Relaxed surfaces of Y5Sb3 (P63/mcm)

Miller indices refer to the conventional cell with roughly a = 8.8 Å, c = 6.2 Å. A slab's termination, or an adsorbate's site, needn't be the most stable one. Unless it was free, the lattice is the bulk crystal's, which may come from another functional.

A (0001) slab (12 Sb and 20 Y atoms), relaxed in PBEsol with the first 16 atoms held:
32
Lattice="8.8744 0 0 -4.4372 7.6855 0 0 0 26.2023" pbc="T T F"
Y 4.437 2.562 10.765
Y 0 5.124 10.765
Y 2.199 0 12.322
Sb 5.422 0 12.322
Y -1.1 1.905 12.322
Sb 1.726 2.99 12.322
Sb -2.711 4.696 12.322
Y 3.338 5.781 12.322
Y 4.437 2.562 13.88
Y 0 5.124 13.88
Sb 3.453 0 15.437
Y 6.675 0 15.437
Y 1.1 1.905 15.437
Sb -1.726 2.99 15.437
Sb 2.711 4.696 15.437
Y -3.338 5.781 15.437
Y 4.437 2.562 7.629
Y 0 5.124 7.629
Sb 3.482 0 9.026
Sb -1.741 3.015 9.026
Sb 2.696 4.67 9.026
Y 6.622 0 9.406
Y 1.126 1.95 9.406
Y -3.311 5.735 9.406
Y 4.437 2.562 17.154
Y 0 5.124 17.154
Y 2.27 0 18.371
Y -1.135 1.966 18.371
Y 3.302 5.719 18.371
Sb 5.468 0 18.576
Sb 1.703 2.95 18.576
Sb -2.734 4.735 18.576

A (0001) slab (12 Sb and 20 Y atoms), relaxed in PBEsol:
32
Lattice="8.8744 0 0 -4.4372 7.6855 0 0 0 27.7597" pbc="T T F"
Y 0 5.124 7.733
Sb -1.709 3.01 9.079
Sb 2.685 4.701 9.079
Sb -0.976 7.66 9.079
Y 6.652 0.008 9.439
Y 1.118 1.921 9.439
Y 5.541 5.757 9.439
Y 4.437 2.562 10.565
Y 0 5.124 10.773
Sb 5.411 0.022 12.324
Sb 1.751 2.988 12.324
Sb 6.15 4.675 12.324
Y -1.102 1.934 12.355
Y 3.313 5.764 12.355
Y -2.211 7.673 12.355
Y 4.437 2.562 13.865
Y 0 5.124 13.895
Y 6.648 0.013 15.405
Y 1.124 1.922 15.405
Sb -1.712 3.01 15.436
Sb 2.686 4.697 15.436
Y 5.539 5.751 15.405
Sb -0.974 7.663 15.436
Y 4.437 2.562 16.986
Y 0 5.124 17.195
Y -1.104 1.929 18.321
Y 3.319 5.765 18.321
Y -2.215 7.677 18.321
Sb 5.413 0.025 18.681
Sb 1.753 2.985 18.681
Sb 6.146 4.675 18.681
Y 4.437 2.562 20.026

A (10-10) slab (12 Sb and 20 Y atoms), relaxed in PBEsol:
32
Lattice="6.2299 0 0 0 8.8744 0 0 0 28.9654" pbc="T T F"
Sb 1.557 2.639 7.621
Sb 4.672 6.235 7.621
Y 0 0 8.083
Y 3.115 0 8.083
Y 4.672 3.362 8.63
Y 1.557 5.512 8.63
Sb 4.672 1.014 10.615
Y 1.557 2.264 10.649
Y 4.672 6.61 10.649
Sb 1.557 7.861 10.615
Y 4.672 3.334 12.56
Y 1.557 5.54 12.56
Y 0 0 13.178
Y 3.115 0 13.178
Sb 1.557 2.719 13.637
Sb 4.672 6.155 13.637
Sb 4.672 1.718 15.329
Sb 1.557 7.156 15.329
Y 0 4.437 15.787
Y 3.115 4.437 15.787
Y 1.557 1.103 16.405
Y 4.672 7.772 16.405
Y 4.672 2.173 18.317
Y 1.557 6.701 18.317
Sb 1.557 3.423 18.351
Sb 4.672 5.451 18.351
Y 1.557 1.075 20.335
Y 4.672 7.8 20.335
Y 0 4.437 20.882
Y 3.115 4.437 20.882
Sb 4.672 1.798 21.344
Sb 1.557 7.077 21.344

A (10-12) slab (24 Sb and 40 Y atoms), relaxed in PBEsol:
64
Lattice="8.8744 0 0 0 16.5855 0 0 0 26.2067" pbc="T T F"
Sb 1.61 5.532 7.65
Sb 2.828 13.824 7.65
Y 0.08 8.066 8.224
Y 4.357 16.359 8.224
Y 7.775 4.61 8.365
Y 5.537 12.903 8.365
Sb 5.356 2.799 8.638
Sb 7.956 11.092 8.638
Y 2.226 2.98 9.003
Y 4.345 5.807 9.04
Y 2.212 11.273 9.003
Y 0.092 14.1 9.04
Y 7.721 1.166 9.702
Y 5.59 9.459 9.702
Sb 1.695 0.135 9.848
Sb 2.742 8.428 9.848
Sb 7.101 6.846 10.39
Sb 6.211 15.139 10.39
Y 1.083 5.874 10.964
Y 3.354 14.167 10.964
Y 4.421 1.107 11.154
Y 0.016 9.399 11.154
Sb 3.461 4.103 11.653
Y 6.632 4.117 11.69
Sb 0.976 12.396 11.653
Y 6.679 12.41 11.69
Y 4.459 7.043 12.1
Y 8.852 15.336 12.1
Y 1.106 2.332 12.418
Y 3.332 10.625 12.418
Sb 7.125 1.328 12.811
Sb 6.187 9.62 12.811
Sb 1.75 8.033 13.396
Sb 2.687 16.326 13.396
Y 7.769 7.028 13.789
Y 5.543 15.321 13.789
Y 4.415 2.317 14.106
Y 0.022 10.61 14.106
Y 2.242 5.243 14.517
Y 2.195 13.536 14.517
Sb 5.414 5.257 14.553
Sb 7.898 13.55 14.553
Y 4.453 8.254 15.052
Y 8.858 16.546 15.052
Y 7.791 3.486 15.242
Y 5.52 11.779 15.242
Sb 1.773 2.514 15.817
Sb 2.664 10.807 15.817
Sb 6.132 0.932 16.359
Sb 7.179 9.225 16.359
Y 1.153 8.194 16.505
Y 3.284 16.487 16.505
Y 4.53 3.553 17.167
Y 6.649 6.38 17.204
Y 8.782 11.846 17.167
Y 6.663 14.673 17.204
Sb 3.519 6.561 17.569
Sb 0.919 14.854 17.569
Y 1.099 4.75 17.842
Y 3.338 13.043 17.842
Y 8.794 1.295 17.983
Y 4.517 9.587 17.983
Sb 7.265 3.829 18.556
Sb 6.047 12.121 18.556

A (11-22) slab (24 Sb and 40 Y atoms), relaxed in PBEsol:
64
Lattice="10.8428 0 0 0 15.371 0 0 0 24.3663" pbc="T T F"
Sb 7.271 0 7.712
Y 1.961 1.905 7.992
Sb 6.603 4.702 8.045
Sb 6.603 10.669 8.045
Y 1.961 13.466 7.992
Y 8.824 2.554 8.234
Y 3.501 5.039 8.241
Y 3.501 10.332 8.241
Y 8.824 12.817 8.234
Sb 0.438 4.61 8.489
Sb 0.438 10.761 8.489
Y 0.691 7.685 8.639
Y 6.42 7.685 8.552
Sb 10.705 0 9.025
Y 5.386 1.903 9.051
Y 5.386 13.468 9.051
Sb 3.615 7.685 9.937
Y 9 5.726 10.228
Y 9 9.645 10.228
Sb 3.077 3.006 10.667
Sb 3.077 12.365 10.667
Y 8.026 0 10.893
Y 10.763 2.566 10.872
Y 5.347 5.174 10.902
Y 5.347 10.197 10.902
Y 10.763 12.805 10.872
Y 2.668 0 10.96
Sb 7.657 2.993 11.186
Sb 7.657 12.378 11.186
Y 1.761 5.774 11.513
Y 1.761 9.597 11.513
Sb 7.119 7.685 11.641
Sb 10.831 0 12.725
Y 5.346 1.912 12.854
Y 5.346 13.459 12.854
Sb 10.292 4.693 13.181
Sb 10.292 10.678 13.181
Y 4.439 7.685 13.406
Y 1.76 2.512 13.464
Y 7.187 5.12 13.495
Y 9.923 7.685 13.474
Y 7.187 10.251 13.495
Y 1.76 12.859 13.464
Sb 4.029 4.679 13.699
Sb 4.029 10.692 13.699
Y 8.95 1.96 14.138
Y 8.95 13.411 14.138
Sb 3.492 0 14.429
Y 1.72 5.782 15.315
Sb 7.244 7.685 15.341
Y 1.72 9.589 15.315
Y 6.416 0 15.727
Y 0.686 0 15.814
Sb 6.669 3.076 15.878
Sb 6.669 12.295 15.878
Y 3.606 2.646 16.125
Y 9.125 5.132 16.132
Y 9.125 10.239 16.132
Y 3.606 12.725 16.125
Sb 0.504 2.983 16.321
Sb 0.504 12.388 16.321
Y 5.146 5.781 16.374
Y 5.146 9.59 16.374
Sb 10.678 7.685 16.654
